Relaxed structures: ScAuPb

In ScAuPb, every Au atom was replaced by Cu or Ag. Each began in the structure of ScAuPb, and the atoms and the lattice relaxed within its symmetry.

ScAuPb (F-43m), relaxed in PBEsol (VASP):
{"group": "F-43m", "cell": {"a": 6.532}, "sites": [["Au", "4c", 0.25, 0.25, 0.25], ["Pb", "4b", 0, 0, 0.5], ["Sc", "4a", 0, 0, 0]]}

ScAuPb (F-43m), relaxed in LDA (GPAW):
{"group": "F-43m", "cell": {"a": 6.463}, "sites": [["Au", "4c", 0.25, 0.25, 0.25], ["Pb", "4b", 0, 0, 0.5], ["Sc", "4a", 0, 0, 0]]}

ScAuPb (F-43m), relaxed in TM (VASP):
{"group": "F-43m", "cell": {"a": 6.549}, "sites": [["Au", "4c", 0.25, 0.25, 0.25], ["Pb", "4b", 0, 0, 0.5], ["Sc", "4a", 0, 0, 0]]}

ScCuPb (F-43m), relaxed in PBEsol (VASP):
{"group": "F-43m", "cell": {"a": 6.248}, "sites": [["Cu", "4c", 0.25, 0.25, 0.25], ["Pb", "4b", 0, 0, 0.5], ["Sc", "4a", 0, 0, 0]]}

ScCuPb (F-43m), relaxed in LDA (GPAW):
{"group": "F-43m", "cell": {"a": 6.164}, "sites": [["Cu", "4c", 0.25, 0.25, 0.25], ["Pb", "4b", 0, 0, 0.5], ["Sc", "4a", 0, 0, 0]]}

ScCuPb (F-43m), relaxed in TM (VASP):
{"group": "F-43m", "cell": {"a": 6.253}, "sites": [["Cu", "4c", 0.25, 0.25, 0.25], ["Pb", "4b", 0, 0, 0.5], ["Sc", "4a", 0, 0, 0]]}

ScAgPb (F-43m), relaxed in PBEsol (VASP):
{"group": "F-43m", "cell": {"a": 6.528}, "sites": [["Ag", "4c", 0.25, 0.25, 0.25], ["Pb", "4b", 0, 0, 0.5], ["Sc", "4a", 0, 0, 0]]}

ScAgPb (F-43m), relaxed in LDA (GPAW):
{"group": "F-43m", "cell": {"a": 6.443}, "sites": [["Ag", "4c", 0.25, 0.25, 0.25], ["Pb", "4b", 0, 0, 0.5], ["Sc", "4a", 0, 0, 0]]}

ScAgPb (F-43m), relaxed in TM (VASP):
{"group": "F-43m", "cell": {"a": 6.55}, "sites": [["Ag", "4c", 0.25, 0.25, 0.25], ["Pb", "4b", 0, 0, 0.5], ["Sc", "4a", 0, 0, 0]]}

ScCuPb (F-43m), held on the lattice of ScAuPb, relaxed in r2SCAN (VASP):
{"group": "F-43m", "cell": {"a": 6.583}, "sites": [["Cu", "4c", 0.25, 0.25, 0.25], ["Pb", "4b", 0, 0, 0.5], ["Sc", "4a", 0, 0, 0]]}

ScCuPb (F-43m), held on the lattice of ScAuPb, relaxed in PBEsol (VASP):
{"group": "F-43m", "cell": {"a": 6.531}, "sites": [["Cu", "4c", 0.25, 0.25, 0.25], ["Pb", "4b", 0, 0, 0.5], ["Sc", "4a", 0, 0, 0]]}

ScCuPb (F-43m), held on the lattice of ScAuPb, relaxed in LDA (GPAW):
{"group": "F-43m", "cell": {"a": 6.462}, "sites": [["Cu", "4c", 0.25, 0.25, 0.25], ["Pb", "4b", 0, 0, 0.5], ["Sc", "4a", 0, 0, 0]]}

ScCuPb (F-43m), held on the lattice of ScAuPb, relaxed in TM (VASP):
{"group": "F-43m", "cell": {"a": 6.548}, "sites": [["Cu", "4c", 0.25, 0.25, 0.25], ["Pb", "4b", 0, 0, 0.5], ["Sc", "4a", 0, 0, 0]]}
